Relaxed structures: I4/mcm Cr5B3(112) on Fm-3m TiC(100)

2 cells of Cr5B3(112) on 10 of TiC(100), with [11-1] along [011]; the film is strained by +0.1% and −1.8% in the plane and +0.5% along its normal. The learned potential PET-MAD placed the film on the substrate, for up to three pairs of terminations. DFT then relaxed up to 6 Å on each side of the interface, with the rest of the substrate held and the rest of the film rigid, and the same atoms of each slab alone.

The interface (48 B, 60 C, 80 Cr and 60 Ti atoms), relaxed in r2SCAN+rVV10:
248
Lattice="6.1178 0 0 0 15.2945 0 0 0 38.4" pbc="T T F"
C 3.058 0 7.265
C 6.117 0 7.265
C 3.058 3.059 7.265
C 6.117 3.059 7.265
C 3.058 6.118 7.265
C 6.117 6.118 7.265
C 3.058 9.177 7.265
C 6.117 9.177 7.265
C 3.058 12.236 7.265
C 6.117 12.236 7.265
Ti 1.528 1.53 7.366
Ti 4.587 1.53 7.366
Ti 1.528 4.589 7.366
Ti 4.587 4.589 7.366
Ti 1.528 7.648 7.366
Ti 4.587 7.648 7.366
Ti 1.528 10.707 7.366
Ti 4.587 10.707 7.366
Ti 1.528 13.766 7.366
Ti 4.587 13.766 7.366
C 1.528 1.529 9.438
C 4.587 1.529 9.438
C 1.528 4.588 9.438
C 4.587 4.588 9.438
C 1.528 7.647 9.438
C 4.587 7.647 9.438
C 1.528 10.706 9.438
C 4.587 10.706 9.438
C 1.528 13.764 9.438
C 4.587 13.764 9.438
Ti 3.058 0.002 9.455
Ti 6.117 0.002 9.455
Ti 3.058 3.061 9.455
Ti 6.117 3.061 9.455
Ti 3.058 6.12 9.455
Ti 6.117 6.12 9.455
Ti 3.058 9.178 9.455
Ti 6.117 9.178 9.455
Ti 3.058 12.237 9.455
Ti 6.117 12.237 9.455
C 0 -0.001 11.591
C 3.059 -0.001 11.591
Ti 1.528 1.532 11.599
Ti 4.587 1.532 11.599
C 0 3.058 11.591
C 3.059 3.058 11.591
Ti 1.528 4.591 11.599
Ti 4.587 4.591 11.599
C 0 6.117 11.591
C 3.059 6.117 11.591
Ti 1.528 7.649 11.599
Ti 4.587 7.649 11.599
C 0 9.176 11.591
C 3.059 9.176 11.591
Ti 1.528 10.708 11.599
Ti 4.587 10.708 11.599
C 0 12.235 11.591
C 3.059 12.235 11.591
Ti 1.528 13.767 11.599
Ti 4.587 13.767 11.599
Ti 0.012 0.003 13.745
Ti 3.08 0.003 13.747
Ti 0.006 3.055 13.748
Ti 3.063 3.053 13.748
Ti 0.007 6.118 13.727
Ti 3.05 6.118 13.731
Ti 0.006 9.182 13.748
Ti 3.063 9.184 13.748
Ti 0.012 12.233 13.745
Ti 3.08 12.234 13.747
C 1.55 13.766 13.738
C 4.605 13.766 13.739
C 1.54 1.545 13.769
C 4.596 1.538 13.765
C 1.53 4.587 13.776
C 4.588 4.585 13.774
C 1.53 7.65 13.776
C 4.588 7.652 13.774
C 1.54 10.692 13.769
C 4.596 10.699 13.765
Ti 4.583 4.576 15.828
Ti 4.583 7.66 15.828
C 0.044 0.018 15.859
C 3.097 0.013 15.901
Ti 1.562 1.547 15.885
Ti 4.597 1.551 15.917
Ti 1.531 4.565 15.884
C 3.066 6.118 15.884
C 6.108 6.118 15.88
Ti 1.531 7.671 15.885
Ti 1.562 10.689 15.885
Ti 4.597 10.685 15.918
C 0.045 12.218 15.859
C 3.097 12.223 15.901
Ti 1.583 13.765 15.862
Ti 4.633 13.765 15.875
C 0 3.077 15.97
C 3.077 3.078 16.007
C -0.001 9.159 15.97
C 3.077 9.158 16.008
Ti 0.101 0.011 17.897
Ti 0.054 6.118 17.869
Ti 3.063 6.118 17.893
Ti 0.101 12.225 17.897
Ti 3.121 12.247 17.988
C 1.621 13.765 18.006
C 4.758 13.765 17.969
Ti 3.121 15.282 17.988
C 1.542 1.562 18.092
Ti 0.006 2.955 18.092
Ti 0.006 9.28 18.092
C 1.542 10.673 18.093
C 4.619 1.479 18.174
Ti 3.031 2.978 18.246
Ti 3.031 9.258 18.247
C 4.619 10.756 18.174
C 1.442 4.628 18.353
C 1.442 7.608 18.353
C 4.556 4.639 18.667
C 4.556 7.596 18.667
B 0.751 4.284 19.848
B 3.561 5.143 19.807
B 3.561 7.091 19.807
B 0.751 7.95 19.848
Cr 5.354 13.764 19.853
Cr 1.72 6.117 20.032
Cr 5.369 6.117 20.037
Cr 1.608 13.764 19.987
B 0.511 0.308 20.133
B 0.512 11.925 20.132
B 3.55 12.887 20.083
B 3.55 14.641 20.083
Cr 4.69 1.119 20.155
Cr 4.691 11.115 20.155
B 3.062 2.31 20.598
Cr 4.753 3.665 20.599
Cr 4.753 8.569 20.599
B 3.062 9.924 20.599
Cr 0.912 2.311 20.898
Cr 0.912 9.922 20.898
Cr 2.398 0.441 21.276
Cr 2.472 4.181 21.335
Cr 2.472 8.053 21.335
Cr 2.399 11.793 21.276
Cr 3.901 6.117 21.78
Cr 3.838 13.764 21.904
Cr 0.182 4.787 21.985
Cr 0.182 7.446 21.986
Cr 0.084 12.452 22.045
Cr 0.083 15.076 22.045
B 1.832 6.117 22.153
B 1.747 13.764 22.167
Cr 3.187 2.283 22.707
Cr 3.187 9.95 22.707
B 1.254 1.388 22.837
B 1.277 3.178 22.838
B 4.347 4.194 22.823
B 4.347 8.039 22.823
B 1.277 9.055 22.838
B 1.254 10.845 22.837
B 4.323 0.399 22.873
B 4.323 11.834 22.873
Cr 5.479 2.292 23.008
Cr 5.479 9.941 23.008
B 0.736 6.117 23.567
B 0.711 13.764 23.587
Cr 2.403 4.787 23.724
Cr 2.403 7.446 23.724
Cr 2.378 12.437 23.714
Cr 2.378 15.091 23.714
Cr 4.754 6.116 23.961
Cr 4.736 13.764 24.003
Cr 0.111 0.386 24.394
Cr 0.122 4.199 24.369
Cr 0.123 8.034 24.369
Cr 0.111 11.847 24.394
Cr 1.603 2.293 24.781
Cr 1.603 9.94 24.781
Cr 3.968 0.981 25.005
Cr 3.966 3.604 25.004
Cr 3.968 8.628 25.005
Cr 3.966 11.251 25.004
B 5.63 2.293 25.178
B 5.63 9.94 25.178
Cr 0.877 6.116 25.733
Cr 0.877 13.764 25.733
B 2.024 0.382 25.892
B 2.024 4.204 25.892
B 5.083 5.215 25.892
B 5.083 7.018 25.892
B 2.024 8.029 25.892
B 2.024 11.851 25.892
B 5.083 12.863 25.892
B 5.083 14.665 25.892
Cr 3.171 6.116 26.05
Cr 3.171 13.764 26.05
B 4.541 2.293 26.584
B 4.541 9.941 26.584
Cr 0.09 0.981 26.766
Cr 0.09 3.604 26.766
Cr 0.09 8.628 26.766
Cr 0.09 11.251 26.766
Cr 2.453 2.293 26.99
Cr 2.453 9.941 26.99
Cr 3.935 0.376 27.394
Cr 3.935 4.212 27.393
Cr 3.935 8.024 27.394
Cr 3.935 11.859 27.393
Cr 5.454 6.117 27.816
Cr 5.454 13.764 27.816
Cr 1.668 4.824 28.053
Cr 1.667 7.41 28.053
Cr 1.668 12.471 28.053
Cr 1.667 15.057 28.053
B 3.33 6.117 28.22
B 3.33 13.765 28.22
Cr 4.706 2.295 28.697
Cr 4.706 9.942 28.697
B 5.85 0.392 28.878
B 2.801 1.385 28.899
B 2.8 3.201 28.899
B 5.85 4.193 28.88
B 5.85 8.039 28.878
B 2.801 9.032 28.899
B 2.8 10.849 28.899
B 5.85 11.84 28.88
Cr 0.904 2.292 29.057
Cr 0.904 9.939 29.057
Cr 3.944 4.77 29.744
Cr 3.944 7.464 29.747
Cr 3.944 12.417 29.744
Cr 3.944 15.111 29.747
B 2.284 6.117 29.785
B 2.284 13.765 29.785
Cr 0.122 6.115 29.97
Cr 0.122 13.762 29.97
Cr 1.541 0.416 30.383
Cr 1.536 4.173 30.382
Cr 1.541 8.063 30.383
Cr 1.536 11.82 30.382
Cr 3.235 2.296 30.732
Cr 3.235 9.943 30.732
Cr 5.458 1.117 30.881
Cr 5.457 3.466 30.881
Cr 5.458 8.765 30.881
Cr 5.457 11.113 30.881
B 1.11 2.292 31.239
B 1.11 9.94 31.239

The strained slab of I4/mcm Cr5B3(112) alone (48 B and 80 Cr atoms), relaxed in r2SCAN+rVV10:
128
Lattice="6.1178 0 0 0 15.2945 0 0 0 25.6" pbc="T T F"
B 3.654 5.264 7.05
B 3.654 6.962 7.05
B 3.654 12.912 7.05
B 3.654 14.609 7.05
Cr 5.539 6.113 7.221
Cr 5.539 13.76 7.221
B 0.585 0.302 7.316
B 0.585 4.277 7.316
B 0.585 7.949 7.316
B 0.585 11.924 7.316
Cr 1.743 6.113 7.422
Cr 1.743 13.76 7.422
B 3.121 2.289 7.785
B 3.121 9.937 7.785
Cr 4.751 0.957 7.971
Cr 4.751 3.622 7.971
Cr 4.751 8.604 7.971
Cr 4.751 11.269 7.971
Cr 0.932 2.289 8.209
Cr 0.932 9.937 8.209
Cr 2.468 0.406 8.429
Cr 2.468 4.173 8.429
Cr 2.468 8.053 8.429
Cr 2.468 11.82 8.429
Cr 4.009 6.113 9.044
Cr 4.009 13.76 9.044
Cr 0.218 4.822 9.323
Cr 0.218 7.404 9.323
Cr 0.218 12.469 9.323
Cr 0.218 15.051 9.323
B 1.922 6.113 9.447
B 1.922 13.76 9.447
Cr 3.281 2.289 9.965
Cr 3.281 9.937 9.965
B 4.402 0.383 10.114
B 1.372 1.387 10.092
B 1.372 3.192 10.092
B 4.402 4.196 10.114
B 4.402 8.03 10.114
B 1.372 9.034 10.092
B 1.372 10.839 10.092
B 4.402 11.844 10.114
Cr 5.562 2.289 10.263
Cr 5.562 9.937 10.263
B 0.831 6.113 10.868
B 0.831 13.76 10.868
Cr 2.487 4.784 10.975
Cr 2.487 7.442 10.975
Cr 2.487 12.431 10.975
Cr 2.487 15.089 10.975
Cr 4.837 6.113 11.249
Cr 4.837 13.76 11.249
Cr 0.204 0.387 11.642
Cr 0.204 4.192 11.642
Cr 0.204 8.034 11.642
Cr 0.204 11.839 11.642
Cr 1.696 2.289 12.044
Cr 1.696 9.937 12.044
Cr 4.061 0.978 12.268
Cr 4.059 3.6 12.266
Cr 4.061 8.625 12.268
Cr 4.059 11.248 12.266
B 5.722 2.289 12.441
B 5.722 9.937 12.441
Cr 0.97 6.113 12.996
Cr 0.97 13.76 12.996
B 2.117 0.378 13.155
B 2.116 4.2 13.154
B 5.176 5.212 13.154
B 5.176 7.014 13.154
B 2.117 8.025 13.155
B 2.116 11.848 13.154
B 5.176 12.859 13.154
B 5.176 14.661 13.154
Cr 3.264 6.113 13.313
Cr 3.264 13.76 13.313
B 4.633 2.29 13.847
B 4.633 9.937 13.847
Cr 0.183 0.978 14.029
Cr 0.183 3.6 14.029
Cr 0.183 8.625 14.029
Cr 0.183 11.248 14.029
Cr 2.545 2.29 14.253
Cr 2.545 9.937 14.253
Cr 4.027 0.373 14.657
Cr 4.027 4.208 14.656
Cr 4.027 8.02 14.657
Cr 4.027 11.855 14.656
Cr 5.547 6.113 15.079
Cr 5.547 13.761 15.079
Cr 1.76 4.82 15.316
Cr 1.76 7.407 15.316
Cr 1.76 12.467 15.316
Cr 1.76 15.054 15.316
B 3.422 6.114 15.483
B 3.422 13.761 15.483
Cr 4.798 2.291 15.96
Cr 4.798 9.938 15.96
B 5.942 0.388 16.14
B 5.943 4.189 16.143
B 5.942 8.036 16.14
B 5.943 11.837 16.143
B 2.893 1.382 16.162
B 2.892 3.198 16.162
B 2.893 9.029 16.162
B 2.892 10.845 16.162
Cr 0.997 2.289 16.32
Cr 0.997 9.936 16.32
Cr 4.036 4.766 17.007
B 2.377 6.114 17.048
Cr 4.036 7.46 17.009
Cr 4.036 12.414 17.007
B 2.377 13.761 17.048
Cr 4.036 15.108 17.009
Cr 0.214 6.112 17.233
Cr 0.214 13.759 17.233
Cr 1.633 0.412 17.646
Cr 1.629 4.169 17.644
Cr 1.633 8.059 17.646
Cr 1.629 11.816 17.644
Cr 3.327 2.293 17.994
Cr 3.327 9.94 17.994
Cr 5.55 1.114 18.143
Cr 5.549 3.462 18.144
Cr 5.55 8.761 18.143
Cr 5.549 11.11 18.144
B 1.203 2.289 18.501
B 1.203 9.936 18.501
